Relaxed crystal structures

CoPd3 (P63/mmc), relaxed in r2SCAN:
{"group": "P6_3/mmc", "cell": {"a": 5.412, "c": 4.469}, "sites": [["Pd", "6h", 0.8307, 0.6614, 0.25], ["Co", "2c", "1/3", "2/3", 0.25]]}

Co3Cu (P63/mmc), relaxed in r2SCAN:
{"group": "P6_3/mmc", "cell": {"a": 4.978, "c": 4.084}, "sites": [["Co", "6h", 0.8351, 0.6702, 0.25], ["Cu", "2c", "1/3", "2/3", 0.25]]}
